Relaxed structures: amorphous SiO2/HfO2 with an oxide layer of 75% Ge and 25% W

Each slab has the added oxide between SiO2 below and HfO2 above. Learned potentials melted, quenched and relaxed it. DFT then relaxed only its middle, for up to 12 steps.

A slab (Ge6Hf24O114Si24W2), relaxed in r2SCAN:
170
Lattice="10.5 0 0 0 10.5 0 0 0 30" pbc="T T F"
O 4.412 6.795 5.49
O 7.144 5.593 5.591
O 6.762 8.245 5.629
O 9.366 8.758 5.638
O 7.743 0.365 5.823
O 1.712 7.989 5.82
O 1.966 5.513 6.025
Si 6.051 6.814 6.005
O 9.973 4.476 6.072
Si 2.872 6.86 6.21
Si 7.913 9.271 6.218
O 7.751 3.126 6.368
Si 8.308 4.665 6.394
O 5.55 1.588 6.499
Si 0.274 8.526 6.457
Si 7.18 1.645 6.698
Si 0.908 4.649 6.931
O 0.64 10.018 6.949
O 3.124 0.401 7.05
O 1.903 3.441 7.454
Si 4.538 0.977 7.617
O 5.881 6.712 7.616
O 10.245 7.582 7.657
O 8.402 5.485 7.792
O 3.268 7.054 7.788
Si 1.796 0.036 7.92
O 7.734 9.245 7.867
O 4.245 4.676 7.992
O 7.498 1.3 8.276
O 0.429 5.288 8.364
Si 4.544 6.226 8.374
Si 9.655 6.299 8.442
Si 3.195 3.532 8.466
O 5.365 10.351 8.467
O 4.045 2.17 8.575
O 1.057 1.199 8.814
Si 6.973 10.341 8.825
O 2.264 9.379 8.965
O 9.358 6.978 9.866
O 4.594 6.498 9.963
O 9.915 9.771 10.03
O 3.07 3.771 10.107
Si 0.411 0.608 10.232
O 6.987 10.273 10.425
Si 2.202 9.128 10.558
Si 10.002 8.267 10.671
O 1.086 7.978 10.853
O 10.081 1.715 11.008
O 1.652 0.047 11.144
O 5.204 1.79 11.06
O 3.634 8.682 11.079
Ge 4.293 3.277 11.289
O 8.01 5.09 11.3
Si 4.339 7.239 11.377
Si 6.395 0.795 11.588
O 5.457 4.562 11.617
O 7.665 1.723 11.953
O 9.119 8.04 12.032
O 5.759 7.641 12.075
Ge 8.81 6.341 12.306
Si 9.215 1.765 12.387
Si 6.859 4.708 12.419
O 3.376 6.487 12.473
O 3.323 3.144 12.72
O 5.834 10.389 12.799
O 10.284 5.653 12.92
O 9.714 3.116 13.09
O 9.526 0.543 13.382
O 7.442 6.039 13.44
Ge 5.593 8.775 13.433
O 6.984 3.631 13.582
Si 10.36 4.338 13.877
Si 2.943 7.212 13.899
O 1.471 7.891 13.879
O 3.991 8.456 14.045
O 1.401 4.16 14.384
O 2.04 1.357 14.484
W 2.921 2.802 14.495
O 6.604 8.558 14.82
Ge 9.315 0.17 15.077
O 4.541 2.289 15.073
O 2.93 6.162 15.178
O 9.913 9.053 15.152
O 9.662 4.607 15.309
Hf 7.426 4.692 15.254
Si 0.836 8.318 15.343
O 5.628 5.313 15.502
O 7.664 0.394 15.595
O 10.238 1.218 16.141
O 0.483 6.922 16.092
O 1.97 9.099 16.154
Ge 6.512 9.671 16.207
O 7.394 3.03 16.277
O 2.849 3.54 16.336
Hf 1.295 5.218 16.351
O 5.008 0.096 16.477
Hf 4.407 6.072 16.822
O 4.592 7.947 16.874
O 8.078 5.825 17.013
Hf 4.328 2.09 17.158
Hf 3.405 9.461 17.453
O 7.27 9.019 17.608
O 2.934 0.95 17.827
Si 10.32 0.968 17.762
Ge 7.686 2.263 17.757
O 2.564 5.739 17.855
O 0.31 10.029 18.214
O 8.72 0.99 18.268
O 6.084 1.898 18.323
O 5.459 5.395 18.349
O 0.632 2.198 18.429
O 0.12 5.444 18.439
W 8.799 5.318 18.521
O 8.392 3.584 18.758
O 5.043 9.503 18.974
O 3.9 2.925 19.074
O 2.497 8.953 19.227
Hf 7.16 9.331 19.57
Hf 2.127 2.011 19.752
Hf 2.036 5.829 19.845
O 7.926 6.108 19.803
O 8.998 8.865 19.91
Hf 0.409 9.232 20.059
Hf 5.684 5.852 20.204
O 3.798 6.716 20.231
Hf 5.318 2.069 20.309
O 1.79 3.954 20.541
Hf 4.037 9.103 20.514
O 3.753 0.732 20.572
O 6.224 7.811 20.647
O 1.13 0.496 20.717
O 6.606 0.5 20.666
O 6.142 3.931 20.727
O 1.087 7.37 20.668
O 5.143 2.244 22.377
O 10.397 2.243 22.353
O 5.142 5.743 22.376
O 10.396 5.741 22.353
O 5.142 9.242 22.377
O 10.395 9.242 22.353
O 2.425 2.236 22.562
O 7.67 2.245 22.561
O 2.424 5.738 22.56
O 7.669 5.742 22.561
O 2.425 9.238 22.562
O 7.667 9.243 22.563
Hf 1.31 0.487 22.841
Hf 1.31 3.987 22.838
Hf 1.31 7.488 22.838
Hf 6.555 0.494 22.858
Hf 6.555 3.993 22.859
Hf 6.555 7.492 22.858
Hf 9.147 2.242 23.941
Hf 9.147 5.741 23.94
Hf 9.146 9.242 23.941
Hf 3.89 2.236 23.96
Hf 3.889 5.737 23.958
Hf 3.89 9.237 23.96
O 5.185 0.491 24.333
O 10.438 0.492 24.308
O 5.186 3.991 24.334
O 10.441 3.989 24.309
O 5.186 7.488 24.333
O 10.439 7.492 24.308
O 2.742 0.487 24.381
O 7.999 0.495 24.376
O 2.742 3.987 24.376
O 8.001 3.994 24.377
O 2.742 7.486 24.376
O 8 7.492 24.375

A slab (Ge6Hf24O114Si24W2), relaxed in r2SCAN:
170
Lattice="10.5 0 0 0 10.5 0 0 0 29" pbc="T T F"
O 4.008 6.889 5.013
O 1.86 5.415 5.139
O 0.987 2.714 5.151
O 1.375 8.033 5.197
O 0.278 0.039 5.344
O 5.607 4.732 5.383
O 6.736 7.254 5.398
Si 2.464 6.873 5.61
O 9.162 8.438 5.551
O 5.872 1.86 5.734
Si 5.41 6.345 5.707
Si 0.933 4.253 5.773
O 9.908 4.815 5.878
Si 0.179 8.973 5.85
Si 1.073 1.298 6.003
O 6.916 9.828 5.997
O 2.594 0.757 6.224
Si 6.163 3.413 6.201
O 7.766 3.491 6.219
Si 7.649 8.38 6.189
Si 6.219 0.589 6.731
Si 8.824 4.387 7.019
O 2.664 7.051 7.23
O 1.383 4.031 7.302
O 5.21 6.527 7.306
O 4.829 0.07 7.427
O 0.377 8.959 7.449
O 0.527 1.597 7.533
Si 3.307 0.58 7.679
O 5.564 3.476 7.701
O 8.032 5.595 7.699
O 7.292 1.156 7.843
O 7.77 8.082 7.799
Si 3.836 6.4 8.157
O 3.392 2.081 8.301
Si 0.557 3.048 8.281
O 9.531 3.603 8.259
O 3.46 4.846 8.28
Si 4.21 3.451 8.565
O 2.446 10.055 8.641
Si 8.147 6.819 8.687
Si 1.126 9.194 8.852
O 9.685 6.775 9.116
Si 7.025 0.914 9.482
O 4.28 7.108 9.534
O 1.488 7.809 9.609
O 1.085 3.121 9.797
O 7.063 6.696 9.833
O 0.197 9.968 9.891
O 8.119 10.311 9.942
O 5.613 0.361 10.122
O 7.282 2.36 10.223
O 4.521 3.565 10.216
Si 0.321 6.89 10.237
Si 5.625 7.044 10.461
Si 9.505 0.047 10.746
O 1.032 5.511 10.655
O 9.698 1.651 10.815
O 9.272 4.147 10.891
Si 0.426 4.059 10.963
Si 8.534 2.723 11.152
O 5.811 8.438 11.198
O 5.429 5.803 11.45
O 10.009 7.475 11.49
Si 5.452 9.982 11.527
Si 4.851 4.296 11.64
O 3.925 9.927 12.11
O 9.411 10.046 12.261
O 0.719 3.522 12.465
O 5.93 3.536 12.589
O 3.553 4.686 12.623
O 6.528 10.494 12.613
O 1.511 8.907 12.726
O 8.39 2.592 12.808
Ge 0.154 7.852 13.051
Si 3.044 9.129 13.237
O 3.7 7.639 13.508
Ge 9.995 2.991 13.604
O 0.878 6.315 13.601
Hf 8.056 9.685 13.648
Ge 3.935 5.937 13.805
O 6.706 8.137 14.042
O 9.315 8.126 14.085
O 5.647 5.694 14.24
Hf 6.862 3.918 14.324
O 0.251 1.698 14.435
O 9.177 4.219 14.541
O 2.903 10.08 14.539
O 2.926 5.575 15.264
Ge 1.166 6.104 15.282
Hf 1.761 0.922 15.435
O 8.516 10.446 15.401
W 6.681 7.114 15.493
O 5.432 3.187 15.562
O 5.735 0.47 15.841
O 7.537 5.517 15.754
O 7.751 2.668 15.855
O 2.756 2.452 16.092
O 0.727 4.586 16.133
O 5.102 7.127 16.266
O 0.777 7.404 16.304
W 6.166 1.876 16.69
Hf 9.142 4.027 16.714
O 7.44 8.285 16.71
O 0.978 0.184 17.001
Hf 2.567 4.145 16.998
Ge 8.342 9.872 17.017
O 10.017 2.563 17.693
O 7.609 0.791 17.848
O 9.32 5.731 17.82
O 4.072 5.265 17.991
O 9.627 9.177 17.97
O 5.017 2.017 18.088
O 4.506 8.815 18.238
Hf 5.145 6.964 18.349
Hf 0.178 7.198 18.277
O 7.76 3.694 18.405
O 1.595 5.839 18.568
Ge 0.636 10.298 18.671
O 2.365 3.352 18.819
O 1.395 8.695 19.073
O 6.791 6.479 19.211
O 2.234 0.486 19.311
Hf 8.915 2.195 19.258
Hf 3.663 1.93 19.652
Hf 8.409 5.429 19.657
Hf 3.32 9.186 19.704
O 10.028 0.538 19.835
Hf 3.019 5.163 19.787
O 9.744 6.918 20.081
O 3.988 7.057 20.066
O 4.56 0.199 20.234
O 9.639 3.766 20.212
O 4.413 3.72 20.262
O 3.236 1.925 21.823
O 8.486 1.929 21.811
O 3.236 5.425 21.823
O 8.49 5.431 21.808
O 3.232 8.932 21.823
O 8.486 8.939 21.808
O 0.518 1.93 22.014
O 5.764 1.927 22.017
O 0.518 5.427 22.01
O 5.764 5.43 22.009
O 0.515 8.931 22.016
O 5.762 8.93 22.01
Hf 4.647 0.178 22.306
Hf 9.902 0.181 22.296
Hf 4.651 3.678 22.303
Hf 9.903 3.678 22.294
Hf 4.65 7.179 22.303
Hf 9.905 7.179 22.292
Hf 1.988 1.926 23.409
Hf 7.242 1.928 23.399
Hf 1.987 5.424 23.407
Hf 7.24 5.43 23.393
Hf 1.986 8.928 23.409
Hf 7.239 8.93 23.395
O 0.84 0.18 23.83
O 3.284 0.178 23.784
O 6.094 0.177 23.828
O 8.535 0.181 23.772
O 0.84 3.679 23.83
O 3.284 3.674 23.779
O 6.095 3.682 23.824
O 8.535 3.68 23.764
O 0.842 7.176 23.825
O 3.285 7.177 23.779
O 6.096 7.181 23.823
O 8.537 7.182 23.761

A slab (Ge6Hf24O114Si24W2), relaxed in r2SCAN:
170
Lattice="10.5 0 0 0 10.5 0 0 0 30" pbc="T T F"
O 7.545 0.778 5.39
O 10.329 0.141 5.506
O 1.851 8.677 5.618
O 4.796 1.503 5.734
O 2.401 5.958 5.835
O 2.276 0.732 5.884
O 6.737 3.185 5.902
Si 8.825 0.057 6.118
Si 6.364 1.635 6.147
O 4.416 7.71 6.119
O 8.548 8.969 6.113
Si 1.202 10.078 6.211
O 6.147 5.694 6.314
Si 2.773 7.508 6.271
O 2.776 3.269 6.394
Si 3.366 1.736 6.5
O 0.393 4.509 6.85
Si 2.027 4.667 6.803
Si 6.69 4.343 7.014
O 9.346 6.672 7.054
Si 5.548 6.995 7.075
Si 8.456 7.984 7.379
O 8.212 4.478 7.557
O 6.854 7.806 7.587
O 8.913 0.657 7.65
O 6.475 1.238 7.729
Si 9.656 5.201 7.665
O 0.888 9.844 7.801
O 2.497 7.604 7.87
O 3.584 1.217 8.016
O 5.593 3.934 8.156
O 2.55 5.073 8.291
O 4.798 6.534 8.435
Si 7.773 1.135 8.712
O 9.142 8.653 8.683
Si 3.217 6.475 8.781
Si 0.05 9.358 9.104
O 10.115 5.268 9.213
O 8.239 2.535 9.388
Si 3.93 1.063 9.563
Si 5.301 3.688 9.734
O 7.419 0.201 9.989
O 5.135 2.083 9.961
O 0.842 8.274 10.024
O 4.384 10.102 10.137
O 10.277 0.083 10.152
O 3.065 6.815 10.314
O 2.56 1.436 10.354
O 3.929 4.249 10.361
O 6.607 4.31 10.483
Si 7.858 3.314 10.775
Si 10.36 5.039 10.791
O 1.357 4.491 11.096
O 9.187 4.043 11.322
Si 7.322 0.626 11.572
Si 2.888 4.284 11.62
O 10.198 6.452 11.562
Si 0.567 7.811 11.566
Si 4.592 9.817 11.746
Si 10.208 0.032 11.789
O 7.206 2.232 11.785
Si 3.312 7.065 11.884
Si 2.421 1.391 11.973
O 4.426 8.229 12.074
O 6.077 10.305 12.196
O 8.735 0.385 12.312
O 10.328 9.014 12.318
O 0.894 0.996 12.36
O 1.916 7.637 12.431
O 3.464 0.243 12.506
O 2.866 2.887 12.466
O 3.458 5.555 12.498
O 5.356 7.673 14.893
O 5.094 0.371 15.546
O 2.93 2.676 15.692
O 4.258 5.372 15.67
O 9.935 2.429 15.96
Ge 3.942 1.392 16.398
W 4.853 7.085 16.4
O 7.801 9.431 16.485
Ge 3.676 4.043 16.576
Ge 6.18 10.026 16.694
O 3.011 7.41 16.853
O 4.987 2.804 16.98
O 0.326 8.309 16.974
O 7.564 3.128 17.082
O 6.246 6.274 17.3
O 5.233 8.715 17.345
W 9.254 2.499 17.507
O 3.165 0.658 17.729
O 6.45 0.735 17.942
Ge 1.761 8.017 17.911
Hf 9.164 8.94 17.869
O 3.118 4.589 18.09
O 9.721 0.778 18.194
Ge 6.259 2.646 18.282
O 10.104 3.827 18.33
O 8.417 7.392 18.949
O 1.321 6.678 19.1
O 2.51 8.957 19.208
O 5.752 4.12 19.256
Hf 6.686 6.021 19.28
O 7.718 2.224 19.395
O 0.071 9.126 19.41
O 4.983 1.787 19.564
O 4.733 6.692 19.595
Hf 3.281 0.421 19.738
O 8.32 9.928 19.74
O 8.3 4.891 19.838
Hf 3.034 5.577 19.842
Hf 10.221 5.43 19.909
O 4.975 9.713 19.901
Ge 10.086 0.295 20.031
O 1.279 0.948 20.012
O 1.406 4.266 20.112
Hf 6.583 0.457 20.167
O 9.751 1.814 20.989
O 6.71 7.217 20.979
Hf 1.343 8.399 21.017
Hf 4.745 8.151 21.128
Hf 8.416 8.3 21.106
O 3.137 1.988 21.21
Hf 1.206 2.662 21.241
Hf 4.952 3.133 21.18
Hf 8.161 3.264 21.167
O 10.125 7.059 21.175
O 2.893 7.119 21.267
O 3.542 4.566 21.497
O 6.59 1.858 21.606
O 10.012 4.266 21.627
O 3.013 9.661 21.579
O 6.543 4.434 21.694
O 6.734 9.6 21.69
O 10.136 9.732 21.653
O 1.358 3.227 23.276
O 4.86 3.226 23.273
O 8.362 3.228 23.271
O 1.352 8.478 23.269
O 4.861 8.476 23.269
O 8.371 8.478 23.269
O 1.359 0.505 23.463
O 4.86 0.502 23.464
O 8.362 0.505 23.46
O 1.357 5.753 23.465
O 4.858 5.751 23.465
O 8.359 5.754 23.46
Hf 3.106 4.637 23.759
Hf 6.609 4.638 23.755
Hf 10.107 4.636 23.756
Hf 3.107 9.891 23.752
Hf 6.612 9.889 23.75
Hf 10.11 9.886 23.754
Hf 1.359 1.971 24.858
Hf 4.86 1.974 24.855
Hf 8.362 1.972 24.854
Hf 1.356 7.225 24.853
Hf 4.859 7.224 24.852
Hf 8.361 7.224 24.851
O 3.109 3.267 25.231
O 6.611 3.266 25.226
O 10.105 3.264 25.23
O 3.105 8.517 25.22
O 6.612 8.517 25.22
O 10.11 8.516 25.231
O 3.109 0.825 25.279
O 6.611 0.825 25.278
O 10.109 0.821 25.281
O 3.108 6.078 25.28
O 6.609 6.076 25.279
O 10.106 6.072 25.281

A slab (Ge6Hf24O114Si24W2), relaxed in r2SCAN:
170
Lattice="10.5 0 0 0 10.5 0 0 0 30" pbc="T T F"
O 3.939 5.173 5.482
O 6.318 6.711 5.459
O 8.316 8.392 5.637
O 1.421 1.264 5.713
O 9.181 1.003 5.779
O 1.202 4.577 5.777
O 3.978 0.631 5.913
O 5.67 9.144 5.945
O 0.269 9.429 5.913
O 8.992 4.563 5.975
O 10.44 6.802 5.985
O 6.534 1.057 6.138
Si 5.37 5.598 6.15
Si 6.825 8.054 6.22
Si 0.126 0.5 6.296
O 6.305 4.277 6.307
Si 9.786 8.22 6.343
Si 2.709 4.539 6.369
Si 10.389 5.257 6.458
Si 5.329 0.082 6.588
Si 2.78 1.459 6.582
O 3.137 3.019 6.667
Si 7.97 1.132 6.86
Si 7.769 4.099 6.965
O 8.038 2.604 7.495
O 4.993 6.322 7.551
O 2.613 5.385 7.754
O 7.034 8.044 7.849
O 0.086 0.824 7.908
O 9.595 8.329 7.959
O 8.042 10.459 7.972
O 2.591 0.856 8.083
O 10.423 5.112 8.092
O 5.168 0.045 8.211
O 7.86 4.992 8.315
Si 8.206 8.943 8.538
Si 3.793 6.082 8.594
Si 1.27 0.757 9.009
Si 9.235 4.966 9.184
O 3.238 7.41 9.308
Si 4.98 0.135 9.815
O 4.398 5.115 9.771
O 1.127 9.86 9.793
O 1.404 1.947 10.123
O 8.208 9.01 10.132
O 9.48 3.704 10.176
O 9.123 6.251 10.185
O 3.84 1.146 10.339
O 6.368 0.726 10.387
O 4.592 9.222 10.525
Si 3.575 7.989 10.791
O 6.628 6.035 10.938
Si 2.564 1.575 11.222
Si 5.113 5.553 11.166
Si 1.167 9.571 11.394
Si 8.134 6.219 11.483
O 2.188 8.329 11.569
O 4.278 6.845 11.7
Si 8.57 9.096 11.71
O 8.015 2.307 11.774
Si 9.121 3.474 11.756
Si 6.924 1.135 11.852
O 10.166 9.371 11.94
O 1.899 0.356 12.078
O 3.104 2.696 12.235
O 5.129 4.332 12.208
O 8.54 4.894 12.339
O 8.268 7.611 12.307
O 7.674 10.276 12.392
O 5.662 1.762 12.679
O 10.352 3.026 12.709
Si 4.592 2.964 12.874
O 4.317 10.466 14.361
Hf 0.314 2.518 14.546
O 4.343 3.187 14.458
O 1.944 1.324 14.628
O 1.841 9.014 14.597
O 9.64 1.107 15.148
O 0.501 6.145 15.088
O 3.407 5.798 15.191
W 2.873 10.414 15.246
Ge 3.306 4.112 15.528
Hf 2.137 7.278 15.521
O 1.594 3.744 15.659
O 9.546 3.758 15.674
O 6.2 1.344 16.189
O 3.776 8.361 16.198
W 10.26 5.189 16.444
O 8.027 9.703 16.465
Ge 9.469 0.174 16.598
O 8.839 6.147 16.777
O 6.186 6.702 16.916
O 3.168 0.417 16.99
Ge 5.581 2.712 17.047
O 4.116 3.667 17.031
O 0.578 10.277 17.074
O 1.374 7.244 17.337
Ge 4.772 7.567 17.372
O 6.961 3.691 17.552
Hf 6.765 0.121 17.712
O 8.67 1.133 17.995
O 0.324 4.784 18.146
Hf 7.623 6.963 18.308
O 5.818 8.783 18.323
O 3.716 6.514 18.382
O 9.05 8.279 18.417
O 5.329 1.682 18.489
Hf 1.945 10.496 18.595
Ge 2.111 7.61 18.915
O 3.289 8.941 18.995
Ge 7.064 4.199 19.238
O 8.444 5.279 19.307
O 5.726 5.265 19.447
O 0.468 1.297 19.459
O 0.887 8.876 19.544
O 7.027 0.281 19.815
O 2.999 1.208 19.892
Hf 8.866 1.485 19.975
O 1.892 6.32 20.085
Hf 0.17 5.066 20.196
Hf 3.812 5.245 20.159
O 7.22 2.802 20.279
O 1.984 3.971 20.307
O 7.361 7.82 20.253
Hf 9.485 8.533 20.285
Hf 5.325 1.605 20.452
Hf 5.537 8.575 20.485
Hf 1.582 2.154 20.837
O 9.949 3.212 20.887
O 4.436 3.37 20.98
O 9.869 6.742 20.999
O 4.439 6.977 21.009
O 9.417 10.408 21.033
O 4.72 10.295 21.073
O 0.569 1.605 22.646
O 5.819 1.606 22.648
O 0.57 5.114 22.644
O 5.82 5.111 22.648
O 0.571 8.612 22.645
O 5.82 8.611 22.648
O 3.292 1.615 22.842
O 8.541 1.616 22.842
O 3.292 5.114 22.843
O 8.541 5.115 22.84
O 3.292 8.614 22.841
O 8.543 8.613 22.841
Hf 4.406 3.365 23.134
Hf 9.655 3.366 23.131
Hf 4.407 6.866 23.131
Hf 9.658 6.864 23.129
Hf 4.408 10.364 23.131
Hf 9.658 10.365 23.129
Hf 1.821 1.611 24.23
Hf 7.072 1.612 24.232
Hf 1.821 5.113 24.23
Hf 7.072 5.114 24.233
Hf 1.821 8.613 24.23
Hf 7.073 8.613 24.232
O 0.529 3.366 24.6
O 5.779 3.363 24.606
O 0.528 6.866 24.602
O 5.779 6.867 24.604
O 0.528 10.364 24.602
O 5.779 10.365 24.604
O 2.969 3.363 24.658
O 8.22 3.365 24.658
O 2.969 6.863 24.656
O 8.221 6.862 24.656
O 2.969 10.364 24.655
O 8.22 10.363 24.654

A slab (Ge6Hf24O114Si24W2), relaxed in r2SCAN:
170
Lattice="10.5 0 0 0 10.5 0 0 0 30" pbc="T T F"
O 1.486 5.811 5.351
O 1.448 0.438 5.645
O 2.027 2.975 5.607
O 0.643 8.482 5.707
O 9.312 0.175 6.026
O 3.98 1.221 6.022
O 10.128 4.132 6.104
Si 1.259 4.335 6.064
O 6.756 0.891 6.188
Si 2.407 1.551 6.341
Si 1.515 7.2 6.26
O 5.111 9.277 6.268
Si 0.287 9.986 6.267
O 3.102 7.544 6.474
Si 5.26 0.381 6.593
Si 8.188 0.898 7
Si 4.492 8.036 7.152
O 8.543 2.497 7.327
O 7.865 5.227 7.28
O 5.612 6.841 7.347
Si 9.067 4.085 7.359
O 1.867 4.511 7.567
O 0.76 6.857 7.666
O 0.387 9.993 7.89
O 2.063 1.444 7.971
Si 6.961 6.324 8.146
O 5.217 0.581 8.194
O 8.077 10.421 8.345
Si 0.943 5.465 8.487
O 10.018 4.666 8.61
O 7.754 7.709 8.579
O 4.125 8.691 8.609
Si 0.948 0.635 8.891
O 10.134 1.543 9.286
Si 7.74 9.159 9.284
Si 4.861 9.972 9.302
O 6.455 5.541 9.478
O 6.262 9.367 9.898
O 1.521 5.664 9.969
O 0.155 2.601 10.156
O 1.553 10.461 10.211
O 7.954 3.533 10.357
O 8.88 9.044 10.403
O 4.202 0.34 10.499
Si 7.052 4.805 10.771
Si 9.365 3.059 11.078
O 3.804 6.196 11.144
O 1.884 7.979 11.066
Si 2.185 6.408 11.236
Si 1.565 9.496 11.517
O 7.92 5.809 11.661
O 10.006 4.334 11.834
O 5.781 4.53 11.818
Si 9.308 8.58 11.876
O 8.902 1.827 11.984
O 9.987 7.105 12.013
O 0.072 9.57 12.192
Ge 4.187 0.351 12.259
Si 4.861 5.842 12.287
Si 9.344 5.69 12.434
O 5.706 7.157 12.632
O 2.736 9.917 12.553
O 5.585 9.862 12.615
O 1.809 5.729 12.667
O 7.949 8.579 12.772
Si 6.372 8.561 13.112
O 4.098 1.813 13.233
Si 8.393 1.706 13.521
O 6.797 1.904 13.636
O 4.179 5.136 13.614
O 1.163 1.063 13.93
O 8.925 0.276 14.028
O 9.216 5.528 14.025
Hf 5.48 3.301 14.11
Si 2.482 5.204 14.081
O 9.127 2.884 14.351
O 2.213 3.667 14.444
O 0.73 8.737 14.583
O 6.155 8.598 14.735
O 7.003 4.366 14.792
W 0.109 10.317 14.819
Si 8.627 4.308 14.948
Hf 2.551 1.796 15.21
O 2.26 6.267 15.23
O 4.21 0.375 15.602
O 4.594 3.137 15.868
W 5.085 9.363 16.031
O 1.189 0.507 16.263
O 9.507 9.949 16.34
O 9.248 4.364 16.413
O 3.812 8.236 16.409
O 2.348 2.617 17.052
Hf 2.288 6.947 17.178
Ge 3.692 3.746 17.318
O 3.541 5.443 17.445
O 6.183 9.456 17.361
O 0.533 6.173 17.573
Ge 10.176 4.715 17.847
Ge 10.434 10.143 17.801
O 1.207 8.89 18.014
O 0.505 0.885 18.913
O 0.705 3.694 18.862
O 8.957 10.172 18.912
O 3.772 3.234 18.992
O 8.893 4.602 19.039
O 3.082 7.676 19.094
O 6.127 4.196 19.169
O 5.982 7.368 19.162
O 3.066 0.246 19.314
O 8.562 7.43 19.291
O 6.226 0.409 19.377
Ge 7.08 2.233 19.413
Hf 2.022 2.135 19.463
Hf 7.157 9.091 19.51
Ge 2.2 9.152 19.641
Hf 7.203 5.796 19.664
O 0.63 9.122 20.561
Hf 4.721 0.451 20.743
Hf 9.797 0.526 20.679
Hf 4.722 4.022 20.734
Hf 10.051 4.063 20.747
O 0.506 5.795 20.688
Hf 4.523 7.325 20.704
Hf 9.904 7.409 20.771
O 5.809 2.262 20.898
O 8.543 2.121 21
O 0.618 2.241 20.966
O 5.725 9.104 20.984
O 3.379 5.617 21.134
O 3.266 2.17 21.151
O 5.869 5.755 21.159
O 3.23 9.099 21.187
O 8.508 9.277 21.194
O 8.527 5.649 21.253
O 4.419 0.424 22.835
O 9.666 0.434 22.823
O 4.423 3.927 22.833
O 9.668 3.931 22.827
O 4.423 7.419 22.838
O 9.671 7.428 22.828
O 1.892 0.419 23.019
O 7.139 0.434 23.027
O 1.893 3.919 23.021
O 7.141 3.936 23.032
O 1.897 7.418 23.026
O 7.141 7.431 23.03
Hf 3.009 2.171 23.313
Hf 8.254 2.184 23.312
Hf 3.011 5.667 23.316
Hf 8.256 5.683 23.316
Hf 3.009 9.17 23.318
Hf 8.254 9.183 23.31
Hf 0.419 0.422 24.407
Hf 5.67 0.429 24.421
Hf 0.42 3.92 24.411
Hf 5.67 3.929 24.423
Hf 0.421 7.42 24.412
Hf 5.672 7.427 24.425
O 1.568 2.168 24.834
O 4.376 2.179 24.79
O 6.819 2.18 24.843
O 9.627 2.179 24.783
O 1.565 5.667 24.835
O 4.373 5.671 24.798
O 6.818 5.683 24.849
O 9.625 5.678 24.789
O 1.564 9.169 24.835
O 4.373 9.176 24.797
O 6.816 9.181 24.84
O 9.623 9.183 24.782
